Relaxed point defects in Ga3AlN4 (Pm)

Each is one defect in a periodic cell, named by the atoms that it adds and removes. Nearby atoms may have rearranged, and its site needn't be the most stable one. Unless it was free, the lattice is the bulk crystal's, which may come from another functional.

Ti in place of one Ga atom (Al8Ga23N32Ti, charge +1), loosely relaxed in r2SCAN:
64
Lattice="-5.1353 6.3268 -5.4771 -5.1353 -6.3268 -5.4771 -5.1427 6.3268 5.4768" pbc="T T T"
N -8.321 -1.582 -8.273
N -8.357 1.584 -8.274
Ti -10.3 1.583 -8.237
Ga -7.702 -0.021 -7.302
N -10.892 3.168 -7.315
Ga -7.701 3.188 -7.302
Ga -5.139 0.009 -5.48
Ga -5.139 3.157 -5.48
Ga -10.267 -0.002 -5.449
N -8.31 0.001 -5.447
Ga -10.267 3.169 -5.449
N -8.31 3.165 -5.447
N -13.449 6.327 -5.448
N -8.309 6.327 -5.448
N -5.816 -4.743 -4.581
Al -7.713 -1.582 -4.58
N -5.822 -1.577 -4.583
N -10.961 1.583 -4.582
Al -7.709 1.583 -4.577
N -5.821 1.583 -4.579
Al -12.85 4.746 -4.582
N -10.96 4.746 -4.582
Al -7.713 4.749 -4.581
N -5.821 4.744 -4.582
N -8.324 -1.578 -2.795
N -3.186 -1.579 -2.796
Ga -5.13 -1.548 -2.776
Ga -10.275 1.583 -2.761
N -8.326 1.583 -2.796
Ga -5.136 1.583 -2.764
N -3.186 1.583 -2.796
Ga -10.278 4.748 -2.763
N -8.324 4.745 -2.796
Ga -5.13 4.714 -2.775
Ga -10.271 7.91 -2.766
N -8.31 7.91 -2.796
Ga -7.712 0.005 -1.84
N -5.762 0.004 -1.832
Ga -2.574 0.006 -1.837
N -10.901 3.165 -1.838
Ga -7.712 3.161 -1.84
N -5.761 3.162 -1.832
Ga -2.574 3.16 -1.837
N -10.9 6.335 -1.841
Ga -7.744 6.319 -1.83
N -5.757 6.325 -1.838
N -10.899 9.486 -1.841
Ga -7.744 9.5 -1.829
Ga -5.139 0.002 -0.001
Ga -10.268 3.193 -0.023
N -8.313 3.166 0.029
Ga -5.139 3.164 -0.001
N -3.174 3.166 0.03
N -8.314 6.328 0.032
N -8.314 9.492 0.032
Al -7.712 1.583 0.874
N -5.826 1.583 0.902
Al -2.599 1.583 0.885
Al -7.715 4.747 0.895
N -5.824 4.747 0.895
Al -7.718 7.91 0.898
Ga -5.143 4.746 2.714
N -5.766 6.328 3.639
Ga -5.133 6.3 5.454

Ti in place of one Ga atom (Al8Ga23N32Ti, charge -1, atomic moments summing to 1.7 μB), relaxed in r2SCAN:
64
Lattice="-5.1353 6.3268 -5.4771 -5.1353 -6.3268 -5.4771 -5.1427 6.3268 5.4768" pbc="T T T"
N -8.355 -1.709 -8.353
N -8.352 1.722 -8.351
Ga -10.265 1.621 -8.254
Ti -7.872 0.009 -7.301
N -10.895 3.183 -7.299
Ga -7.7 3.188 -7.317
Ga -10.266 3.167 -5.471
Ga -10.262 0.01 -5.433
N -8.302 3.166 -5.434
N -13.44 6.335 -5.432
N -8.312 6.336 -5.441
N -8.349 0.009 -5.25
N -5.827 -4.736 -4.596
N -5.814 -1.573 -4.565
N -10.971 1.604 -4.563
N -5.815 1.595 -4.563
Al -12.846 4.724 -4.595
N -10.953 4.751 -4.582
Al -7.713 4.755 -4.58
N -5.83 4.755 -4.594
Al -7.709 -1.57 -4.533
Al -7.709 1.59 -4.534
N -8.318 -1.592 -2.751
Ga -5.129 -1.567 -2.75
N -3.182 -1.549 -2.783
Ga -10.267 1.599 -2.753
N -8.32 1.611 -2.751
N -3.181 1.566 -2.783
Ga -5.128 4.725 -2.776
N -8.304 4.763 -2.796
N -8.302 7.909 -2.798
Ga -5.129 1.588 -2.749
Ga -10.28 4.777 -2.75
Ga -10.277 7.897 -2.747
Ga -7.712 0.01 -1.825
N -5.762 0.01 -1.827
Ga -2.559 0.009 -1.825
N -10.891 3.177 -1.831
Ga -7.706 3.192 -1.827
N -5.761 3.164 -1.821
Ga -2.564 3.158 -1.841
N -10.856 6.336 -1.828
Ga -7.681 6.336 -1.831
N -5.699 6.337 -1.827
N -10.891 9.497 -1.832
Ga -7.705 9.479 -1.827
Ga -10.268 0.008 0.004
Ga -5.143 0.01 0.007
Ga -10.277 3.18 0
N -8.315 3.197 0.018
Ga -5.13 3.18 0.006
N -3.166 3.18 0.042
Ga -10.288 6.339 -0.016
N -8.297 6.335 0.034
Ga -10.276 9.494 0
N -8.316 9.474 0.016
Al -7.709 1.619 0.88
N -5.816 1.597 0.896
Al -2.576 1.591 0.896
N -5.835 4.743 0.915
Al -7.719 4.759 0.908
Al -7.721 7.913 0.907
Ga -5.13 4.748 2.725
N -5.751 6.337 3.645

Ti in place of one Ga atom (Al8Ga23N32Ti, atomic moments summing to 0.9 μB), loosely relaxed in r2SCAN:
64
Lattice="-5.1353 6.3268 -5.4771 -5.1353 -6.3268 -5.4771 -5.1427 6.3268 5.4768" pbc="T T T"
N -8.333 -1.668 -8.304
Ga -10.286 1.607 -8.253
N -8.33 1.672 -8.309
Ti -7.823 0.005 -7.373
N -10.896 3.171 -7.31
Ga -7.692 3.202 -7.304
Ga -5.15 0.002 -5.492
Ga -10.27 3.159 -5.478
N -8.332 -0.003 -5.372
N -8.306 3.164 -5.44
N -13.444 6.327 -5.436
N -8.31 6.327 -5.446
N -5.822 -4.743 -4.59
Al -7.707 -1.581 -4.56
N -5.817 -1.581 -4.576
N -10.968 1.589 -4.574
Al -7.71 1.58 -4.563
N -5.819 1.583 -4.575
Al -12.845 4.724 -4.604
N -10.957 4.742 -4.589
Al -7.714 4.748 -4.58
N -5.823 4.745 -4.59
N -8.321 -1.588 -2.777
Ga -5.135 -1.575 -2.761
N -3.185 -1.564 -2.793
Ga -10.27 1.584 -2.762
N -8.322 1.588 -2.779
Ga -5.136 1.576 -2.76
N -3.186 1.565 -2.793
Ga -5.153 4.72 -2.776
Ga -10.278 4.754 -2.768
N -8.316 4.756 -2.793
Ga -10.276 7.904 -2.768
N -8.314 7.898 -2.793
Ga -7.71 0.001 -1.833
N -5.761 0 -1.834
Ga -2.564 0.001 -1.831
Ga -2.557 3.127 -1.828
N -10.888 3.164 -1.837
Ga -7.713 3.171 -1.837
N -5.762 3.156 -1.832
N -10.905 6.33 -1.846
Ga -7.687 6.327 -1.833
N -5.713 6.328 -1.838
N -10.888 9.493 -1.837
Ga -7.712 9.483 -1.836
Ga -10.273 0.001 -0.002
Ga -5.139 0.001 -0.004
Ga -10.276 3.171 -0.004
N -8.316 3.178 0.019
Ga -5.134 3.17 -0.002
N -3.17 3.163 0.037
N -8.309 6.328 0.023
Ga -5.144 6.328 0.028
Ga -10.277 9.484 -0.003
N -8.316 9.477 0.021
Al -7.708 1.605 0.868
N -5.82 1.587 0.888
Al -2.577 1.579 0.897
N -5.831 4.739 0.903
Al -7.72 4.75 0.898
Al -7.721 7.905 0.898
Ga -5.134 4.745 2.716
N -5.755 6.328 3.643

O in place of one N atom (Al8Ga24N31O, charge -1), loosely relaxed in r2SCAN:
64
Lattice="-5.1353 6.3268 -5.4771 -5.1353 -6.3268 -5.4771 -5.1427 6.3268 5.4768" pbc="T T T"
N -8.299 -1.568 -8.267
N -8.314 1.582 -8.308
Ga -10.291 1.581 -8.237
Ga -7.67 0.018 -7.323
Ga -7.672 3.147 -7.323
Ga -12.808 3.178 -7.281
N -10.857 3.173 -7.304
Ga -5.198 -3.138 -5.5
Ga -10.26 -0.014 -5.473
Ga -10.26 3.178 -5.475
N -13.545 6.264 -5.461
N -8.299 0.006 -5.444
N -8.3 3.157 -5.445
N -8.302 6.327 -5.445
N -5.828 -4.745 -4.591
Al -7.716 -1.578 -4.572
N -5.835 -1.568 -4.579
N -10.944 1.582 -4.58
Al -7.701 1.582 -4.57
N -5.814 1.582 -4.567
Al -12.86 4.749 -4.574
Al -7.716 4.739 -4.572
N -5.835 4.731 -4.576
N -10.965 4.762 -4.576
Ga -10.16 7.912 -2.905
N -8.316 -1.583 -2.786
Ga -5.112 -1.592 -2.775
N -3.164 -1.594 -2.791
Ga -10.26 1.582 -2.758
N -8.304 1.581 -2.779
N -3.188 1.581 -2.791
N -8.315 4.746 -2.785
Ga -10.269 4.771 -2.753
Ga -5.112 4.755 -2.771
Ga -5.148 1.581 -2.74
N -8.168 7.908 -2.705
N -5.722 -0.044 -1.857
N -10.911 3.167 -1.862
N -5.721 3.205 -1.854
Ga -7.676 -0.001 -1.81
Ga -2.582 -0.003 -1.837
Ga -7.675 3.163 -1.81
Ga -2.582 3.165 -1.839
N -10.869 6.349 -1.824
Ga -7.673 6.312 -1.802
N -5.722 6.316 -1.824
N -10.872 9.475 -1.823
Ga -0.064 -0.026 -0.022
Ga -5.153 0.052 0.042
Ga -5.151 3.105 0.049
N -8.408 3.223 0.016
N -3.165 3.163 0.029
Ga -10.268 6.34 0
Ga -10.269 9.478 0
O -6.327 1.578 0.092
N -8.3 6.327 0.057
N -8.301 9.489 0.055
Al -7.918 1.581 0.804
Al -2.607 1.582 0.943
Al -7.724 4.739 0.903
N -5.829 4.727 0.901
Al -7.705 7.909 0.908
Ga -5.135 4.723 2.723
N -5.777 6.326 3.616

O in place of one N atom (Al8Ga24N31O, charge +1), loosely relaxed in r2SCAN:
64
Lattice="-5.1353 6.3268 -5.4771 -5.1353 -6.3268 -5.4771 -5.1427 6.3268 5.4768" pbc="T T T"
N -8.323 -1.568 -8.277
N -8.323 1.57 -8.277
Ga -10.274 1.578 -8.227
Ga -7.702 0.001 -7.299
N -10.891 3.163 -7.313
Ga -7.708 3.163 -7.311
Ga -5.136 0.001 -5.475
Ga -10.276 3.164 -5.48
N -8.314 0 -5.439
N -8.311 3.163 -5.445
O -13.44 6.326 -5.419
N -8.298 6.328 -5.445
N -5.807 -4.741 -4.579
Al -7.713 -1.583 -4.584
N -5.823 -1.58 -4.574
N -10.961 1.586 -4.58
Al -7.713 1.584 -4.584
N -5.823 1.582 -4.574
Al -12.837 4.708 -4.554
Al -7.714 4.74 -4.579
N -5.807 4.742 -4.579
N -10.968 4.757 -4.586
N -8.327 -1.583 -2.781
Ga -5.131 -1.588 -2.764
N -3.182 -1.582 -2.794
Ga -10.283 1.594 -2.768
N -8.327 1.584 -2.781
Ga -5.13 1.589 -2.763
N -3.182 1.582 -2.794
N -8.325 4.744 -2.797
Ga -10.277 4.752 -2.759
Ga -10.276 7.903 -2.759
N -8.324 7.91 -2.797
Ga -5.139 4.75 -2.75
Ga -7.675 0.001 -1.929
N -5.76 0.001 -1.826
Ga -2.574 0 -1.842
N -10.9 3.168 -1.837
Ga -7.703 3.174 -1.837
N -5.756 3.165 -1.836
Ga -2.573 3.165 -1.835
N -10.898 6.327 -1.831
Ga -7.715 6.327 -1.834
N -5.764 6.328 -1.833
N -10.901 9.486 -1.837
Ga -7.703 9.481 -1.837
Ga -5.122 0.001 0.001
Ga -0.116 0.001 -0.002
N -8.316 3.149 0.027
Ga -10.283 3.176 -0.007
Ga -5.141 3.164 -0.003
N -3.176 3.165 0.031
N -8.315 6.327 0.032
Ga -5.144 6.327 0.001
Ga -10.283 9.478 -0.007
N -8.316 9.505 0.027
Al -7.702 1.62 0.923
N -5.833 1.571 0.892
Al -2.579 1.589 0.899
Al -7.717 4.747 0.895
N -5.826 4.742 0.898
Al -7.717 7.908 0.895
Ga -5.148 4.734 2.71
N -5.745 6.328 3.637

O in place of one N atom (Al8Ga24N31O, charge +1), loosely relaxed in HSE06:
64
Lattice="-5.1353 6.3268 -5.4771 -5.1353 -6.3268 -5.4771 -5.1427 6.3268 5.4768" pbc="T T T"
N -8.325 -1.585 -8.276
N -8.305 1.581 -8.282
Ga -10.271 1.581 -8.247
Ga -7.719 -0.007 -7.319
Ga -12.845 3.169 -7.323
N -10.896 3.163 -7.324
Ga -7.719 3.17 -7.32
N -8.317 -0.003 -5.459
Ga -10.28 3.154 -5.49
N -8.317 3.166 -5.461
Ga -10.253 6.25 -5.533
N -13.437 6.331 -5.455
N -8.326 6.336 -5.452
N -5.813 -4.745 -4.588
Al -7.715 -1.579 -4.586
N -5.82 -1.584 -4.593
N -10.963 1.582 -4.587
Al -7.72 1.582 -4.591
N -5.822 1.582 -4.594
Al -12.862 4.739 -4.588
Al -7.714 4.74 -4.586
N -5.82 4.746 -4.593
N -10.963 4.753 -4.584
N -8.325 -1.58 -2.8
Ga -5.141 -1.584 -2.777
N -3.19 -1.577 -2.799
Ga -10.28 1.581 -2.771
N -8.329 1.581 -2.803
Ga -5.134 1.58 -2.783
N -3.187 1.581 -2.802
Ga -10.272 4.738 -2.767
N -8.324 4.745 -2.8
Ga -5.141 4.748 -2.777
N -8.337 7.907 -2.811
Ga -10.252 7.908 -2.686
Ga -7.721 0.003 -1.852
Ga -2.572 0.004 -1.851
Ga -7.721 3.16 -1.854
Ga -2.571 3.16 -1.853
N -10.907 6.326 -1.859
N -10.907 9.491 -1.86
N -5.768 0.01 -1.842
N -10.9 3.164 -1.843
N -5.767 3.153 -1.844
Ga -7.709 6.321 -1.844
N -5.76 6.327 -1.846
Ga -5.118 3.239 -0.058
Ga -10.28 3.163 -0.014
N -8.301 3.159 0.019
N -3.191 3.154 0.022
Ga -10.284 6.325 -0.01
N -8.321 6.326 0.015
Ga -5.145 6.335 -0.012
Ga -10.285 9.491 -0.011
N -8.321 9.49 0.012
Al -7.767 1.582 0.886
O -5.851 1.582 0.887
Al -2.569 1.582 0.888
Al -7.726 4.75 0.89
N -5.827 4.735 0.893
Al -7.723 7.909 0.885
Ga -5.138 4.753 2.71
N -5.765 6.326 3.635
Ga -5.145 6.327 5.465

O in place of one N atom (Al8Ga24N31O, atomic moments summing to 0.6 μB), loosely relaxed in HSE06:
64
Lattice="-5.1353 6.3268 -5.4771 -5.1353 -6.3268 -5.4771 -5.1427 6.3268 5.4768" pbc="T T T"
N -8.323 -1.579 -8.284
Ga -10.292 1.582 -8.251
N -8.335 1.581 -8.278
Ga -7.715 -0.001 -7.323
Ga -12.844 3.17 -7.324
N -10.896 3.168 -7.326
Ga -7.715 3.165 -7.326
Ga -5.159 -3.159 -5.502
N -8.318 0.002 -5.46
Ga -5.143 -0.001 -5.485
Ga -10.281 3.156 -5.493
N -8.318 3.161 -5.463
N -13.468 6.324 -5.463
N -8.311 6.323 -5.467
N -5.831 -4.744 -4.598
Al -7.714 -1.576 -4.591
N -5.825 -1.581 -4.593
N -10.964 1.582 -4.594
Al -7.716 1.583 -4.592
N -5.82 1.582 -4.588
Al -12.862 4.745 -4.595
N -10.966 4.744 -4.596
Al -7.714 4.739 -4.592
N -5.825 4.744 -4.593
N -8.326 -1.578 -2.804
Ga -5.138 -1.584 -2.78
N -3.187 -1.583 -2.808
Ga -10.277 1.582 -2.781
N -8.325 1.582 -2.805
Ga -5.135 1.582 -2.77
N -3.186 1.581 -2.809
N -8.327 4.744 -2.805
Ga -5.139 4.75 -2.78
Ga -10.276 4.752 -2.779
N -8.32 7.908 -2.8
Ga -10.258 7.908 -2.73
Ga -2.568 -0.001 -1.86
N -10.9 3.166 -1.862
Ga -7.717 3.162 -1.852
N -5.765 3.165 -1.85
Ga -2.569 3.164 -1.862
Ga -7.718 0.003 -1.85
N -5.766 -0.001 -1.849
N -10.907 6.328 -1.847
Ga -7.71 6.32 -1.845
N -5.762 6.324 -1.848
N -10.907 9.489 -1.848
Ga -5.124 -0.044 -0.039
Ga -0.024 -0.004 -0.023
N -8.333 3.166 0.011
Ga -5.125 3.207 -0.039
N -3.176 3.168 0.008
N -8.323 6.325 0.016
Ga -5.146 6.335 -0.016
Ga -10.286 9.492 -0.01
N -8.323 9.491 0.013
Al -7.803 1.583 0.882
O -5.932 1.581 0.875
Al -2.592 1.583 0.883
Al -7.726 4.744 0.882
N -5.829 4.746 0.882
Al -7.721 7.909 0.879
Ga -5.141 4.74 2.699
N -5.763 6.325 3.617

O in place of one N atom (Al8Ga24N31O, charge -1), relaxed in HSE06:
64
Lattice="-5.1353 6.3268 -5.4771 -5.1353 -6.3268 -5.4771 -5.1427 6.3268 5.4768" pbc="T T T"
N -8.3 -1.567 -8.264
N -8.315 1.582 -8.307
Ga -10.292 1.582 -8.233
Ga -7.669 0.019 -7.326
Ga -7.67 3.144 -7.324
Ga -12.809 3.18 -7.28
N -10.857 3.175 -7.298
Ga -5.198 -3.139 -5.5
Ga -10.26 -0.016 -5.471
N -8.3 0.009 -5.451
Ga -10.26 3.178 -5.47
N -13.543 6.268 -5.463
N -8.301 6.325 -5.452
N -8.3 3.155 -5.449
N -5.823 -4.745 -4.587
Al -7.718 -1.575 -4.572
N -5.833 -1.571 -4.575
N -10.941 1.581 -4.581
Al -7.701 1.581 -4.567
N -5.809 1.581 -4.569
Al -12.862 4.748 -4.573
Al -7.718 4.739 -4.571
N -5.832 4.735 -4.573
N -10.963 4.766 -4.576
Ga -10.166 7.913 -2.913
N -8.315 -1.581 -2.782
Ga -5.114 -1.592 -2.772
N -3.165 -1.597 -2.787
Ga -10.265 1.583 -2.758
N -8.31 1.582 -2.777
N -3.188 1.582 -2.789
N -8.315 4.743 -2.781
Ga -10.269 4.774 -2.754
Ga -5.114 4.754 -2.769
Ga -5.148 1.582 -2.741
N -8.17 7.908 -2.699
N -5.727 -0.042 -1.862
N -10.911 3.168 -1.862
N -5.727 3.204 -1.856
Ga -7.68 0.003 -1.812
Ga -2.581 -0.003 -1.842
Ga -7.68 3.161 -1.81
Ga -2.581 3.166 -1.839
N -10.87 6.348 -1.823
Ga -7.674 6.31 -1.804
N -5.722 6.316 -1.821
N -10.873 9.473 -1.818
Ga -5.148 0.047 0.034
Ga -0.063 -0.025 -0.023
Ga -5.148 3.111 0.043
N -8.407 3.22 0.016
N -3.164 3.164 0.026
Ga -10.273 6.334 -0.003
Ga -10.273 9.483 0
O -6.306 1.578 0.095
N -8.304 6.327 0.051
N -8.304 9.488 0.053
Al -7.901 1.581 0.804
Al -2.611 1.581 0.942
Al -7.727 4.742 0.904
N -5.828 4.725 0.903
Al -7.705 7.907 0.908
Ga -5.134 4.717 2.724
N -5.776 6.323 3.615

Sb in place of one Al atom (Al7Ga24N32Sb), loosely relaxed in r2SCAN:
64
Lattice="-5.1353 6.3268 -5.4771 -5.1353 -6.3268 -5.4771 -5.1427 6.3268 5.4768" pbc="T T T"
N -8.316 -1.561 -8.286
Ga -10.422 1.582 -8.243
N -8.463 1.581 -8.157
Ga -7.678 -3.15 -7.359
Ga -7.728 -0.013 -7.271
Ga -12.817 3.187 -7.273
N -10.884 3.198 -7.291
Ga -7.728 3.176 -7.272
Ga -5.285 -3.164 -5.483
Ga -5.133 0.007 -5.472
Ga -10.276 3.165 -5.466
Ga -5.133 3.157 -5.472
N -13.596 6.231 -5.509
N -8.193 6.209 -5.526
Ga -10.148 6.275 -5.513
N -8.318 0.019 -5.418
N -8.318 3.144 -5.418
N -5.942 -4.745 -4.584
Al -7.686 -1.55 -4.577
N -5.816 -1.547 -4.558
N -10.968 1.582 -4.583
Al -7.705 1.582 -4.567
N -5.819 1.582 -4.571
Al -12.869 4.727 -4.584
Al -7.686 4.713 -4.577
N -5.816 4.71 -4.558
N -10.976 4.772 -4.592
N -8.332 -1.602 -2.805
Ga -5.126 -1.573 -2.758
N -3.18 -1.603 -2.809
Ga -10.264 1.582 -2.773
N -8.314 1.582 -2.786
N -3.195 1.581 -2.796
Ga -5.126 4.737 -2.758
Ga -10.281 4.77 -2.774
N -8.332 4.765 -2.805
Ga -5.145 1.582 -2.748
Ga -10.149 7.909 -2.696
N -8.202 7.909 -2.655
Ga -7.727 -0.022 -1.864
Ga -2.543 -0.014 -1.881
N -10.887 3.17 -1.883
Ga -7.727 3.186 -1.864
N -5.773 0.002 -1.818
N -5.773 3.161 -1.82
N -10.914 6.345 -1.834
Ga -7.682 6.304 -1.796
N -5.749 6.292 -1.814
N -10.914 9.472 -1.834
Ga -0.149 0.001 -0.007
Ga -5.012 3.216 -0.037
N -8.46 3.259 -0.032
N -3.057 3.281 -0.049
Ga -5.141 6.325 0.01
N -8.319 6.329 0.051
N -8.319 9.488 0.051
Sb -7.637 1.582 0.899
N -4.86 1.583 0.897
Al -2.843 1.582 0.895
N -5.84 4.719 0.885
Al -7.733 4.763 0.894
Al -7.723 7.908 0.9
Ga -5.146 4.72 2.703
N -5.752 6.321 3.595

Sb in place of one Al atom (Al7Ga24N32Sb, charge -2), loosely relaxed in r2SCAN:
64
Lattice="-5.1353 6.3268 -5.4771 -5.1353 -6.3268 -5.4771 -5.1427 6.3268 5.4768" pbc="T T T"
N -8.304 -1.554 -8.278
Ga -10.38 1.582 -8.204
N -8.567 1.584 -7.864
Ga -7.685 -3.135 -7.351
Ga -7.74 0.033 -7.29
Ga -7.742 3.134 -7.287
Ga -12.844 3.198 -7.263
N -10.929 3.216 -7.29
Ga -5.268 -3.17 -5.472
Ga -10.261 -0.002 -5.489
Ga -5.141 0.001 -5.47
Ga -10.261 3.166 -5.489
Ga -5.141 3.163 -5.47
N -13.645 6.124 -5.524
N -8.194 6.211 -5.513
N -8.312 -0.012 -5.392
N -8.312 3.176 -5.391
N -5.94 -4.746 -4.565
Al -7.694 -1.552 -4.554
N -5.835 -1.552 -4.565
N -10.974 1.582 -4.604
Al -7.729 1.582 -4.592
N -5.834 1.582 -4.576
Al -12.874 4.735 -4.572
Al -7.694 4.715 -4.55
N -5.835 4.717 -4.566
N -10.97 4.77 -4.593
N -8.328 -1.587 -2.79
Ga -5.117 -1.602 -2.781
N -3.17 -1.606 -2.798
Ga -10.281 1.582 -2.79
N -8.357 1.58 -2.843
Ga -5.134 1.582 -2.757
N -3.18 1.582 -2.789
N -8.327 4.746 -2.786
Ga -10.265 4.757 -2.768
Ga -5.116 4.768 -2.782
Ga -10.211 7.909 -2.72
N -8.236 7.908 -2.639
N -5.713 -0.03 -1.872
Ga -2.55 -0.026 -1.872
N -10.903 3.162 -1.88
N -5.711 3.195 -1.872
Ga -7.691 0.057 -1.812
Ga -7.689 3.099 -1.804
N -10.907 6.332 -1.829
Ga -7.709 6.291 -1.786
N -5.793 6.276 -1.813
N -10.909 9.485 -1.829
Ga -5.006 -0.057 -0.067
Ga -5.005 3.221 -0.068
Ga -0.132 0.006 0.004
N -3.058 3.278 -0.039
N -8.51 3.361 -0.035
N -8.327 6.341 0.073
N -8.327 9.476 0.074
Sb -7.407 1.578 0.551
N -4.842 1.583 0.882
Al -2.833 1.582 0.918
N -5.835 4.72 0.883
Al -7.739 4.757 0.907
Al -7.721 7.908 0.904
Ga -5.132 4.733 2.708
N -5.768 6.329 3.597

Sb in place of one Al atom (Al7Ga24N32Sb, charge -1, atomic moments summing to 0.5 μB), loosely relaxed in r2SCAN:
64
Lattice="-5.1353 6.3268 -5.4771 -5.1353 -6.3268 -5.4771 -5.1427 6.3268 5.4768" pbc="T T T"
N -8.317 -1.562 -8.275
Ga -10.42 1.584 -8.235
N -8.505 1.587 -8.153
Ga -7.683 -3.142 -7.347
Ga -7.735 0.021 -7.304
Ga -7.737 3.148 -7.3
Ga -12.838 3.194 -7.266
N -10.908 3.205 -7.285
Ga -5.28 -3.16 -5.469
Ga -5.138 0.007 -5.465
Ga -10.278 3.164 -5.47
Ga -5.139 3.159 -5.466
N -13.626 6.163 -5.494
N -8.194 6.202 -5.514
Ga -10.151 6.274 -5.521
Ga -5.282 6.326 -5.47
N -8.321 0.022 -5.425
N -8.321 3.144 -5.423
N -5.956 -4.743 -4.58
Al -7.696 -1.537 -4.569
N -5.832 -1.542 -4.552
N -10.974 1.583 -4.58
Al -7.715 1.583 -4.568
N -5.828 1.583 -4.564
Al -12.873 4.721 -4.569
Al -7.696 4.702 -4.566
N -5.832 4.708 -4.553
N -10.975 4.768 -4.587
N -8.335 -1.585 -2.796
Ga -5.128 -1.583 -2.761
N -3.181 -1.597 -2.796
Ga -10.27 1.583 -2.768
N -8.33 1.583 -2.794
N -3.196 1.583 -2.784
N -8.333 4.748 -2.793
Ga -5.127 4.75 -2.763
Ga -10.279 4.767 -2.765
Ga -5.151 1.583 -2.739
Ga -10.186 7.909 -2.719
N -8.22 7.909 -2.643
Ga -2.549 -0.017 -1.868
N -10.895 3.168 -1.874
Ga -7.724 0.007 -1.818
N -5.76 -0.013 -1.831
Ga -7.722 3.155 -1.811
N -5.758 3.179 -1.833
N -10.911 6.341 -1.824
Ga -7.702 6.298 -1.789
N -5.772 6.29 -1.809
N -10.913 9.477 -1.826
Ga -5.016 3.218 -0.046
N -8.489 3.325 -0.007
N -3.057 3.29 -0.039
Ga -5.142 6.329 0.006
N -8.325 6.34 0.066
N -8.326 9.478 0.066
Sb -7.514 1.572 0.767
N -4.826 1.584 0.881
Al -2.838 1.583 0.905
N -5.84 4.724 0.889
Al -7.738 4.771 0.909
Al -7.727 7.909 0.91
Ga -5.145 4.726 2.712
N -5.761 6.325 3.603
